Relaxed structures: P-3m1 Nd2O2Se(01-11) on Pm-3m SrTiO3(100)

2 cells of Nd2O2Se(01-11) on 4 of SrTiO3(100), with [2-1-10] along [010]; the film is strained by −0.3% and −2.2% in the plane and +1.0% along its normal. The learned potential PET-MAD placed the film on the substrate, for up to three pairs of terminations. DFT then relaxed up to 6 Å on each side of the interface, with the rest of the substrate held and the rest of the film rigid, and the same atoms of each slab alone.

The interface (24 Nd, 84 O, 12 Se, 20 Sr and 20 Ti atoms), relaxed in r2SCAN+rVV10:
160
Lattice="3.902 0 0 0 15.6079 0 0 0 50.4" pbc="T T F"
O 1.948 1.948 6.761
O 1.948 5.85 6.761
O 1.948 9.752 6.761
O 1.948 13.654 6.761
Sr 0.004 0.002 6.97
Sr 0.004 3.904 6.97
Sr 0.004 7.806 6.97
Sr 0.004 11.708 6.97
O 3.901 1.949 8.707
Ti 1.952 1.952 8.662
O 1.95 3.9 8.706
Ti 1.952 5.854 8.662
O 3.901 5.851 8.707
O 1.95 7.802 8.706
Ti 1.952 9.756 8.662
O 3.901 9.753 8.707
O 1.95 11.704 8.706
Ti 1.952 13.658 8.662
O 3.901 13.655 8.707
O 1.95 15.606 8.706
Sr 0.002 0.001 10.715
O 1.95 1.949 10.673
Sr 0.002 3.903 10.715
O 1.95 5.851 10.673
Sr 0.002 7.805 10.715
O 1.95 9.753 10.673
Sr 0.002 11.707 10.715
O 1.95 13.655 10.673
O 1.951 0 12.608
O 0 1.951 12.608
Ti 1.951 1.951 12.608
O 1.951 3.902 12.608
O 0 5.853 12.608
Ti 1.951 5.853 12.608
O 1.951 7.804 12.608
O 0 9.755 12.608
Ti 1.951 9.755 12.608
O 1.951 11.706 12.608
O 0 13.657 12.608
Ti 1.951 13.657 12.608
Sr 0 0 14.559
O 1.951 1.951 14.559
Sr 0 3.902 14.559
O 1.951 5.853 14.559
Sr 0 7.804 14.559
O 1.951 9.755 14.559
Sr 0 11.706 14.559
O 1.951 13.657 14.559
O 1.951 0 16.51
O 0 1.951 16.51
Ti 1.951 1.951 16.51
O 1.951 3.902 16.51
O 0 5.853 16.51
Ti 1.951 5.853 16.51
O 1.951 7.804 16.51
O 0 9.755 16.51
Ti 1.951 9.755 16.51
O 1.951 11.706 16.51
O 0 13.657 16.51
Ti 1.951 13.657 16.51
Sr 0 0 18.461
O 1.951 1.951 18.461
Sr 0 3.902 18.461
O 1.951 5.853 18.461
Sr 0 7.804 18.461
O 1.951 9.755 18.461
Sr 0 11.706 18.461
O 1.951 13.657 18.461
O 3.897 1.947 20.394
Ti 1.924 1.971 20.4
O 3.846 5.838 20.396
Ti 1.934 5.886 20.406
O 1.933 7.793 20.357
O 0.007 9.751 20.394
Ti 1.973 9.775 20.4
O 0.057 13.642 20.396
Ti 1.966 13.69 20.406
O 1.972 15.597 20.357
O 1.927 3.892 20.474
O 1.977 11.696 20.474
O 1.937 1.798 22.347
O 1.966 9.602 22.347
Sr 0.008 0.032 22.352
Sr 3.805 3.947 22.404
O 1.764 5.956 22.364
Sr 3.893 7.836 22.352
Sr 0.096 11.751 22.404
O 2.139 13.761 22.365
O 3.883 1.92 24.119
O 0.019 9.724 24.119
Ti 1.783 2.013 24.231
O 1.925 3.852 24.213
O 3.643 5.844 24.228
Ti 2.119 9.817 24.231
O 1.978 11.656 24.212
O 0.259 13.648 24.229
Ti 1.797 5.936 24.294
Ti 2.105 13.74 24.295
O 2.12 -0.001 24.647
O 1.782 7.803 24.647
O 1.323 5.559 26.177
O 2.577 13.363 26.177
Nd 3.229 4.5 26.777
Nd 0.671 12.304 26.776
Se 1.15 2.212 26.965
Nd 1.074 7.695 27.037
Se 2.75 10.016 26.965
Nd 2.826 15.499 27.038
O 3.083 6.649 27.863
O 0.817 14.453 27.863
O 3.017 4.068 29.11
O 0.883 11.872 29.11
Nd 1.045 3.008 29.939
Nd 2.855 10.812 29.939
Se 2.926 0.691 30.042
Se 0.974 8.495 30.042
Nd 2.981 6.189 30.167
Nd 0.92 13.993 30.167
O 1.03 5.134 30.978
O 2.871 12.938 30.978
O 0.972 2.546 32.263
O 2.923 10.35 32.263
Nd 2.924 1.442 33.071
Nd 0.973 9.246 33.071
Se 2.925 6.977 33.182
Se 0.974 14.781 33.182
Nd 0.977 4.705 33.297
Nd 2.928 12.509 33.297
O 2.928 3.602 34.107
O 0.977 11.406 34.107
O 2.923 1.024 35.395
O 0.972 8.828 35.395
Nd 2.924 7.725 36.203
Nd 0.973 15.529 36.203
Se 0.974 5.456 36.314
Se 2.925 13.26 36.314
Nd 2.928 3.183 36.429
Nd 0.977 10.987 36.429
O 0.977 2.081 37.238
O 2.928 9.885 37.238
O 2.923 7.307 38.527
O 0.972 15.111 38.527
Nd 0.971 6.219 39.348
Nd 2.922 14.023 39.348
Se 2.923 3.91 39.509
Se 0.972 11.714 39.509
Nd 0.973 1.613 39.656
Nd 2.924 9.417 39.656
O 2.927 0.533 40.487
O 0.976 8.337 40.487
O 0.973 5.724 41.656
O 2.924 13.528 41.656
Nd 2.922 4.677 42.482
Nd 0.971 12.481 42.482
Nd 2.925 0.025 42.873
Se 0.973 2.41 42.949
Nd 0.974 7.829 42.873
Se 2.923 10.214 42.949
O 2.926 6.732 43.486
O 0.975 14.536 43.486

The strained slab of P-3m1 Nd2O2Se(01-11) alone (24 Nd, 24 O and 12 Se atoms), relaxed in r2SCAN+rVV10:
60
Lattice="3.902 0 0 0 15.6079 0 0 0 30.72" pbc="T T F"
O 0.973 5.665 6.786
O 2.924 13.469 6.786
Se 0.973 2.191 7.343
Se 2.924 9.994 7.343
Nd 2.924 4.604 7.406
Nd 0.973 12.408 7.406
Nd 0.973 7.716 7.784
Nd 2.924 15.52 7.784
O 2.924 6.687 8.571
O 0.973 14.491 8.571
O 2.925 4.057 9.716
O 0.974 11.861 9.716
Nd 0.973 2.986 10.505
Nd 2.924 10.79 10.505
Se 2.924 0.678 10.688
Se 0.973 8.482 10.688
Nd 2.925 6.162 10.828
Nd 0.974 13.966 10.828
O 0.974 5.098 11.594
O 2.925 12.902 11.594
O 0.972 2.527 12.882
O 2.922 10.331 12.882
Nd 2.923 1.424 13.69
Nd 0.972 9.227 13.69
Se 2.924 6.959 13.801
Se 0.973 14.762 13.801
Nd 0.976 4.686 13.916
Nd 2.927 12.49 13.916
O 2.927 3.583 14.726
O 0.976 11.387 14.726
O 2.922 1.006 16.014
O 0.972 8.81 16.014
Nd 2.923 7.706 16.822
Nd 0.972 15.51 16.822
Se 0.973 5.437 16.933
Se 2.924 13.241 16.933
Nd 2.927 3.165 17.048
Nd 0.976 10.969 17.048
O 0.976 2.062 17.857
O 2.927 9.866 17.857
O 2.922 7.288 19.146
O 0.972 15.092 19.146
Nd 0.97 6.201 19.967
Nd 2.921 14.005 19.967
Se 2.922 3.891 20.128
Se 0.971 11.695 20.128
Nd 0.973 1.594 20.275
Nd 2.924 9.398 20.275
O 2.926 0.514 21.106
O 0.975 8.318 21.106
O 0.973 5.706 22.276
O 2.924 13.51 22.276
Nd 2.921 4.658 23.101
Nd 0.97 12.462 23.101
Nd 2.924 0.007 23.492
Nd 0.973 7.81 23.492
Se 0.972 2.392 23.568
Se 2.922 10.196 23.568
O 2.926 6.713 24.105
O 0.975 14.517 24.105

The interface (24 Nd, 84 O, 12 Se, 20 Sr and 20 Ti atoms), relaxed in r2SCAN+rVV10:
160
Lattice="3.902 0 0 0 15.6079 0 0 0 50.4" pbc="T T F"
O 1.989 0.035 6.655
Ti 1.89 1.905 6.749
O 0.046 1.979 6.661
O 1.989 3.937 6.655
Ti 1.89 5.806 6.749
O 0.046 5.881 6.661
O 1.989 7.839 6.655
Ti 1.89 9.708 6.749
O 0.046 9.783 6.661
O 1.989 11.741 6.655
Ti 1.89 13.61 6.749
O 0.046 13.685 6.661
Sr 3.867 3.886 8.489
Sr 3.867 7.787 8.489
Sr 3.867 11.69 8.489
Sr 3.867 15.591 8.489
O 1.97 1.957 8.589
O 1.97 5.859 8.589
O 1.97 9.761 8.589
O 1.97 13.663 8.589
O 1.979 0.001 10.54
O 0.022 1.952 10.54
O 1.979 3.902 10.54
O 0.022 5.854 10.54
O 1.979 7.804 10.54
O 0.022 9.756 10.54
O 1.979 11.707 10.54
O 0.022 13.658 10.54
Ti 1.908 1.948 10.557
Ti 1.908 5.85 10.557
Ti 1.908 9.752 10.557
Ti 1.908 13.654 10.557
Sr 0 0 12.479
O 1.951 1.951 12.479
Sr 0 3.902 12.479
O 1.951 5.853 12.479
Sr 0 7.804 12.479
O 1.951 9.755 12.479
Sr 0 11.706 12.479
O 1.951 13.657 12.479
O 1.951 0 14.43
O 0 1.951 14.43
Ti 1.951 1.951 14.43
O 1.951 3.902 14.43
O 0 5.853 14.43
Ti 1.951 5.853 14.43
O 1.951 7.804 14.43
O 0 9.755 14.43
Ti 1.951 9.755 14.43
O 1.951 11.706 14.43
O 0 13.657 14.43
Ti 1.951 13.657 14.43
Sr 0 0 16.381
O 1.951 1.951 16.381
Sr 0 3.902 16.381
O 1.951 5.853 16.381
Sr 0 7.804 16.381
O 1.951 9.755 16.381
Sr 0 11.706 16.381
O 1.951 13.657 16.381
O 1.951 0 18.332
O 0 1.951 18.332
Ti 1.951 1.951 18.332
O 1.951 3.902 18.332
O 0 5.853 18.332
Ti 1.951 5.853 18.332
O 1.951 7.804 18.332
O 0 9.755 18.332
Ti 1.951 9.755 18.332
O 1.951 11.706 18.332
O 0 13.657 18.332
Ti 1.951 13.657 18.332
Sr 3.886 3.904 20.233
Sr 0.019 7.802 20.239
Sr 0.015 11.709 20.233
Sr 3.882 15.606 20.238
O 1.879 1.943 20.275
O 1.975 5.863 20.28
O 2.023 9.746 20.276
O 1.927 13.666 20.279
O 1.904 0.002 22.24
O 3.799 1.94 22.206
O 1.918 3.904 22.2
O 0.031 5.871 22.227
O 1.998 7.806 22.242
O 0.103 9.744 22.207
O 1.984 11.707 22.199
O 3.872 13.675 22.226
Ti 1.868 1.945 22.266
Ti 1.95 5.86 22.28
Ti 2.032 9.749 22.266
Ti 1.951 13.664 22.28
Sr 3.796 3.897 23.904
Sr 0.105 11.702 23.903
Sr 3.831 0 23.984
Sr 0.069 7.804 23.984
O 1.672 1.965 24.199
O 2.055 5.839 24.224
O 2.229 9.77 24.2
O 1.848 13.642 24.221
O 3.141 3.518 26.22
O 0.754 11.323 26.221
Nd 1.196 2.429 26.814
Nd 2.7 10.233 26.813
Se 3.043 0.084 26.942
Se 0.851 7.889 26.942
Nd 2.907 5.587 27.148
Nd 0.987 13.391 27.153
O 1.04 4.562 27.952
O 2.855 12.366 27.954
O 1.036 1.94 29.163
O 2.858 9.744 29.164
Nd 2.972 0.883 29.969
Nd 0.922 8.687 29.969
Se 2.916 6.368 30.095
Se 0.978 14.172 30.096
Nd 1 4.057 30.234
Nd 2.895 11.86 30.235
O 2.956 3.003 31.028
O 0.939 10.807 31.028
O 2.92 0.418 32.307
O 0.969 8.222 32.307
Nd 2.921 7.119 33.115
Nd 0.97 14.923 33.115
Se 0.971 4.85 33.227
Se 2.922 12.654 33.227
Nd 2.925 2.577 33.342
Nd 0.974 10.381 33.342
O 0.974 1.475 34.151
O 2.925 9.278 34.151
O 2.92 6.701 35.439
O 0.969 14.505 35.439
Nd 0.97 5.598 36.247
Nd 2.921 13.402 36.247
Se 2.922 3.329 36.358
Se 0.971 11.133 36.358
Nd 0.974 1.056 36.474
Nd 2.925 8.86 36.474
O 0.974 7.757 37.283
O 2.925 15.561 37.283
O 0.969 5.18 38.571
O 2.92 12.984 38.571
Nd 2.919 4.092 39.392
Nd 0.968 11.896 39.392
Se 0.969 1.782 39.553
Se 2.92 9.586 39.553
Nd 0.97 7.29 39.7
Nd 2.921 15.093 39.7
O 2.924 6.21 40.531
O 0.973 14.014 40.531
O 2.921 3.597 41.701
O 0.97 11.401 41.701
Nd 0.968 2.549 42.527
Nd 2.919 10.353 42.527
Nd 2.922 5.702 42.918
Nd 0.971 13.506 42.918
Se 2.92 0.283 42.993
Se 0.969 8.087 42.993
O 0.972 4.605 43.53
O 2.923 12.409 43.53
